Relaxed structures from a DFT study of CH3NH adsorbed on Co/Si-terminated CoSi(100)

They can include metastable forms and reference structures, such as a clean host or a free molecule. Learned potentials proposed many of the starting structures, and made any amorphous part.

A slab (CCo48H4NSi48), relaxed in rev-vdW-DF2 with the first 48 atoms held:
102
Lattice="12.4992 0 0 -3.1248 9.3744 0 0 0 25" pbc="T T F"
Co 0 2.219 6
Co 6.25 2.219 6
Co 3.125 5.344 6
Co 9.374 5.344 6
Co 0 8.469 6
Co 6.25 8.469 6
Si 0.983 0 6.055
Si 7.232 0 6.055
Si 4.107 3.125 6.055
Si 10.357 3.125 6.055
Si 0.983 6.25 6.055
Si 7.232 6.25 6.055
Si 4.687 0.58 6.874
Si 10.937 0.58 6.874
Co 2.468 1.562 6.929
Co 8.718 1.562 6.929
Si 1.562 3.704 6.874
Si 7.812 3.704 6.874
Co -0.657 4.687 6.929
Co 5.593 4.687 6.929
Si -1.562 6.829 6.874
Si 4.687 6.829 6.874
Co 2.468 7.812 6.929
Co 8.718 7.812 6.929
Co 4.687 2.468 8.21
Co 10.937 2.468 8.21
Co 1.562 5.593 8.21
Co 7.812 5.593 8.21
Co -1.562 8.718 8.21
Co 4.687 8.718 8.21
Si 0.58 1.562 8.264
Si 6.829 1.562 8.264
Si 3.704 4.687 8.264
Si 9.954 4.687 8.264
Si 0.58 7.812 8.264
Si 6.829 7.812 8.264
Co 5.344 0 9.139
Co 11.594 0 9.139
Si 3.125 0.983 9.084
Si 9.374 0.983 9.084
Co 2.219 3.125 9.139
Co 8.469 3.125 9.139
Si 0 4.107 9.084
Si 6.25 4.107 9.084
Co -0.906 6.25 9.139
Co 5.344 6.25 9.139
Si 3.125 7.232 9.084
Si 9.374 7.232 9.084
Co 0.012 2.211 10.422
Co 6.261 2.222 10.428
Co 3.137 5.339 10.425
Co 9.393 5.348 10.43
Co 0.014 8.466 10.419
Co 6.258 8.466 10.425
Si 7.229 0.007 10.49
Si 4.108 3.125 10.496
Si 10.358 3.119 10.489
Si 0.985 6.246 10.492
Si 7.241 6.25 10.492
Si -2.146 9.368 10.496
Si 4.692 0.571 11.302
Si 10.942 0.569 11.313
Co 2.481 1.53 11.314
Co 8.729 1.55 11.309
Si 1.57 3.688 11.301
Si 7.82 3.707 11.309
Co -0.638 4.649 11.307
Co 5.614 4.666 11.312
Si -1.538 6.816 11.29
Si 4.685 6.82 11.299
Co 2.483 7.786 11.309
Co 8.741 7.793 11.36
Co 4.734 2.491 12.614
Co 10.978 2.478 12.607
Co 1.614 5.606 12.606
Co 7.867 5.632 12.619
Co -1.525 8.72 12.604
Co 4.722 8.753 12.605
Si 6.821 7.814 12.741
Si 0.594 1.521 12.835
Si 6.86 1.558 12.848
Si 3.738 4.67 12.847
Si 0.611 7.798 12.846
Si 9.993 4.669 12.851
Co 2.209 3.061 13.404
Co 8.455 3.094 13.424
Co -0.88 6.188 13.384
Co 5.338 6.211 13.403
Co 2.215 9.325 13.402
Si 3.221 0.936 13.466
Si 9.433 0.977 13.496
Si 0.1 4.055 13.463
Si 6.345 4.093 13.476
Si 9.516 7.133 13.535
Si 3.223 7.198 13.471
Co 8.391 9.37 13.521
N 8.788 7.973 14.979
H 7.921 7.549 15.324
H -1.905 8.78 15.704
C 9.632 8.429 16.102
H 9.145 9.262 16.629
H 9.819 7.607 16.812

A slab (CCo48H4NSi48), relaxed in rev-vdW-DF2 with the first 48 atoms held:
102
Lattice="12.4992 0 0 -3.1248 9.3744 0 0 0 25" pbc="T T F"
Co 0 2.219 6
Co 6.25 2.219 6
Co 3.125 5.344 6
Co 9.374 5.344 6
Co 0 8.469 6
Co 6.25 8.469 6
Si 0.983 0 6.055
Si 7.232 0 6.055
Si 4.107 3.125 6.055
Si 10.357 3.125 6.055
Si 0.983 6.25 6.055
Si 7.232 6.25 6.055
Si 4.687 0.58 6.874
Si 10.937 0.58 6.874
Co 2.468 1.562 6.929
Co 8.718 1.562 6.929
Si 1.562 3.704 6.874
Si 7.812 3.704 6.874
Co -0.657 4.687 6.929
Co 5.593 4.687 6.929
Si -1.562 6.829 6.874
Si 4.687 6.829 6.874
Co 2.468 7.812 6.929
Co 8.718 7.812 6.929
Co 4.687 2.468 8.21
Co 10.937 2.468 8.21
Co 1.562 5.593 8.21
Co 7.812 5.593 8.21
Co -1.562 8.718 8.21
Co 4.687 8.718 8.21
Si 0.58 1.562 8.264
Si 6.829 1.562 8.264
Si 3.704 4.687 8.264
Si 9.954 4.687 8.264
Si 0.58 7.812 8.264
Si 6.829 7.812 8.264
Co 5.344 0 9.139
Co 11.594 0 9.139
Si 3.125 0.983 9.084
Si 9.374 0.983 9.084
Co 2.219 3.125 9.139
Co 8.469 3.125 9.139
Si 0 4.107 9.084
Si 6.25 4.107 9.084
Co -0.906 6.25 9.139
Co 5.344 6.25 9.139
Si 3.125 7.232 9.084
Si 9.374 7.232 9.084
Co 0.012 2.222 10.428
Co 6.261 2.212 10.422
Co 3.144 5.348 10.43
Co 9.387 5.339 10.426
Co 0.008 8.467 10.423
Co 6.263 8.466 10.419
Si 0.98 0.007 10.49
Si 4.109 3.118 10.488
Si 10.358 3.125 10.497
Si 0.991 6.249 10.491
Si 7.234 6.246 10.492
Si 4.103 9.368 10.496
Si 4.692 0.568 11.315
Si 10.941 0.571 11.302
Co 2.479 1.549 11.31
Co 8.729 1.53 11.314
Si 1.571 3.706 11.309
Si 7.82 3.688 11.301
Co 5.612 4.649 11.306
Co -0.634 4.667 11.313
Si -1.564 6.821 11.298
Si 4.711 6.816 11.292
Co 8.732 7.785 11.31
Co 2.49 7.792 11.358
Co 4.727 2.481 12.606
Co 10.982 2.489 12.614
Co 1.619 5.632 12.619
Co 7.865 5.606 12.606
Co 4.72 8.719 12.605
Co -1.528 8.752 12.603
Si 0.575 7.816 12.741
Si 6.842 1.523 12.837
Si 0.61 1.557 12.849
Si 3.742 4.668 12.847
Si 9.989 4.669 12.849
Si 6.858 7.798 12.848
Co 2.205 3.093 13.425
Co 8.459 3.061 13.403
Co -0.911 6.212 13.403
Co 5.367 6.186 13.383
Co 8.464 9.324 13.401
Si 9.467 0.932 13.466
Si 3.186 0.975 13.497
Si 0.095 4.092 13.477
Si 6.35 4.054 13.462
Si 3.253 7.125 13.537
Si 9.475 7.199 13.473
Co 2.142 9.37 13.523
N 2.631 8.028 15.002
H 0.806 7.064 15.448
H 3.431 8.443 15.492
C 1.644 7.539 15.981
H 1.252 8.378 16.574
H 2.092 6.789 16.653

A slab (CCo48H4NSi48), relaxed in rev-vdW-DF2 with the first 48 atoms held:
102
Lattice="12.4992 0 0 -3.1248 9.3744 0 0 0 25" pbc="T T F"
Co 0 2.219 6
Co 6.25 2.219 6
Co 3.125 5.344 6
Co 9.374 5.344 6
Co 0 8.469 6
Co 6.25 8.469 6
Si 0.983 0 6.055
Si 7.232 0 6.055
Si 4.107 3.125 6.055
Si 10.357 3.125 6.055
Si 0.983 6.25 6.055
Si 7.232 6.25 6.055
Si 4.687 0.58 6.874
Si 10.937 0.58 6.874
Co 2.468 1.562 6.929
Co 8.718 1.562 6.929
Si 1.562 3.704 6.874
Si 7.812 3.704 6.874
Co -0.657 4.687 6.929
Co 5.593 4.687 6.929
Si -1.562 6.829 6.874
Si 4.687 6.829 6.874
Co 2.468 7.812 6.929
Co 8.718 7.812 6.929
Co 4.687 2.468 8.21
Co 10.937 2.468 8.21
Co 1.562 5.593 8.21
Co 7.812 5.593 8.21
Co -1.562 8.718 8.21
Co 4.687 8.718 8.21
Si 0.58 1.562 8.264
Si 6.829 1.562 8.264
Si 3.704 4.687 8.264
Si 9.954 4.687 8.264
Si 0.58 7.812 8.264
Si 6.829 7.812 8.264
Co 5.344 0 9.139
Co 11.594 0 9.139
Si 3.125 0.983 9.084
Si 9.374 0.983 9.084
Co 2.219 3.125 9.139
Co 8.469 3.125 9.139
Si 0 4.107 9.084
Si 6.25 4.107 9.084
Co -0.906 6.25 9.139
Co 5.344 6.25 9.139
Si 3.125 7.232 9.084
Si 9.374 7.232 9.084
Co 0.01 2.216 10.428
Co 6.261 2.215 10.425
Co 3.14 5.344 10.419
Co 9.384 5.343 10.427
Co 0.012 8.468 10.418
Co 6.264 8.467 10.429
Si 0.985 -0.001 10.503
Si 7.234 0 10.486
Si 4.108 3.119 10.484
Si 10.355 3.124 10.494
Si 0.987 6.245 10.484
Si 7.233 6.251 10.497
Si 4.694 0.553 11.335
Si 10.943 0.572 11.306
Co 2.477 1.538 11.312
Co 8.73 1.535 11.313
Si 1.567 3.698 11.296
Si 7.813 3.694 11.304
Co -0.644 4.665 11.306
Co 5.604 4.662 11.305
Si -1.558 6.828 11.303
Si 4.692 6.821 11.305
Co 2.489 7.794 11.314
Co 8.746 7.79 11.315
Co 4.708 2.469 12.586
Co 10.978 2.493 12.612
Co 1.612 5.608 12.602
Co 7.856 5.612 12.613
Co 4.726 8.743 12.608
Co -1.482 8.765 12.641
Si 6.834 1.525 12.835
Si 9.98 4.67 12.847
Si 0.616 7.773 12.761
Si 6.86 7.8 12.838
Si 0.604 1.559 12.859
Si 3.744 4.669 12.855
Co 2.209 3.095 13.398
Co 8.447 3.068 13.405
Co -0.913 6.206 13.405
Co 5.344 6.2 13.4
Co 8.463 9.325 13.413
Si 9.468 0.946 13.473
Si 0.09 4.08 13.466
Si 6.325 4.058 13.466
Si 3.229 7.18 13.499
Si 9.481 7.206 13.474
Co 2.228 9.253 13.505
Si 3.164 0.987 13.568
N 4.157 0.439 15.024
H 4.582 1.261 15.468
H 0.064 8.014 15.549
C 0.574 8.853 16.046
H 1.433 8.454 16.604
H -0.134 9.329 16.743

A slab (CCo48H4NSi48), relaxed in rev-vdW-DF2 with the first 48 atoms held:
102
Lattice="12.4992 0 0 -3.1248 9.3744 0 0 0 25" pbc="T T F"
Co 0 2.219 6
Co 6.25 2.219 6
Co 3.125 5.344 6
Co 9.374 5.344 6
Co 0 8.469 6
Co 6.25 8.469 6
Si 0.983 0 6.055
Si 7.232 0 6.055
Si 4.107 3.125 6.055
Si 10.357 3.125 6.055
Si 0.983 6.25 6.055
Si 7.232 6.25 6.055
Si 4.687 0.58 6.874
Si 10.937 0.58 6.874
Co 2.468 1.562 6.929
Co 8.718 1.562 6.929
Si 1.562 3.704 6.874
Si 7.812 3.704 6.874
Co -0.657 4.687 6.929
Co 5.593 4.687 6.929
Si -1.562 6.829 6.874
Si 4.687 6.829 6.874
Co 2.468 7.812 6.929
Co 8.718 7.812 6.929
Co 4.687 2.468 8.21
Co 10.937 2.468 8.21
Co 1.562 5.593 8.21
Co 7.812 5.593 8.21
Co -1.562 8.718 8.21
Co 4.687 8.718 8.21
Si 0.58 1.562 8.264
Si 6.829 1.562 8.264
Si 3.704 4.687 8.264
Si 9.954 4.687 8.264
Si 0.58 7.812 8.264
Si 6.829 7.812 8.264
Co 5.344 0 9.139
Co 11.594 0 9.139
Si 3.125 0.983 9.084
Si 9.374 0.983 9.084
Co 2.219 3.125 9.139
Co 8.469 3.125 9.139
Si 0 4.107 9.084
Si 6.25 4.107 9.084
Co -0.906 6.25 9.139
Co 5.344 6.25 9.139
Si 3.125 7.232 9.084
Si 9.374 7.232 9.084
Co 0.015 2.219 10.419
Co 6.26 2.218 10.426
Co 3.138 5.343 10.429
Co 9.388 5.343 10.418
Co 0.011 8.464 10.426
Co 6.26 8.466 10.428
Si 7.23 -0.001 10.494
Si 4.109 3.126 10.496
Si 10.362 3.121 10.484
Si 0.983 6.25 10.487
Si 7.235 6.249 10.503
Si -2.142 9.369 10.483
Si 4.688 0.57 11.303
Si 10.941 0.573 11.296
Co 2.479 1.538 11.304
Co 8.731 1.541 11.307
Si 1.567 3.697 11.305
Si 7.816 3.704 11.302
Co -0.635 4.669 11.313
Co 5.621 4.665 11.313
Si -1.555 6.803 11.339
Si 4.694 6.822 11.306
Co 2.479 7.784 11.314
Co 8.726 7.788 11.312
Co 4.733 2.49 12.613
Co 10.987 2.482 12.601
Co 1.599 5.618 12.61
Co 7.895 5.64 12.64
Co -1.54 8.723 12.585
Co 4.729 8.742 12.612
Si 6.856 1.546 12.846
Si 9.991 4.646 12.76
Si 3.735 4.677 12.837
Si 0.581 7.774 12.835
Si 0.62 1.546 12.854
Si 6.856 7.809 12.862
Co 2.219 3.076 13.401
Co 8.462 3.081 13.404
Co 5.339 6.2 13.411
Co 2.198 9.319 13.403
Co 8.459 9.35 13.401
Si 3.204 0.936 13.462
Si 9.465 0.954 13.466
Si 0.104 4.055 13.499
Si 6.358 4.082 13.471
Co -0.902 6.129 13.509
Si 3.219 7.196 13.473
Si 9.417 7.251 13.57
N -2.154 6.606 15.021
H 9.927 5.759 15.421
H -1.304 8.435 15.624
C -1.651 7.499 16.082
H -0.805 7.031 16.605
H -2.447 7.733 16.807
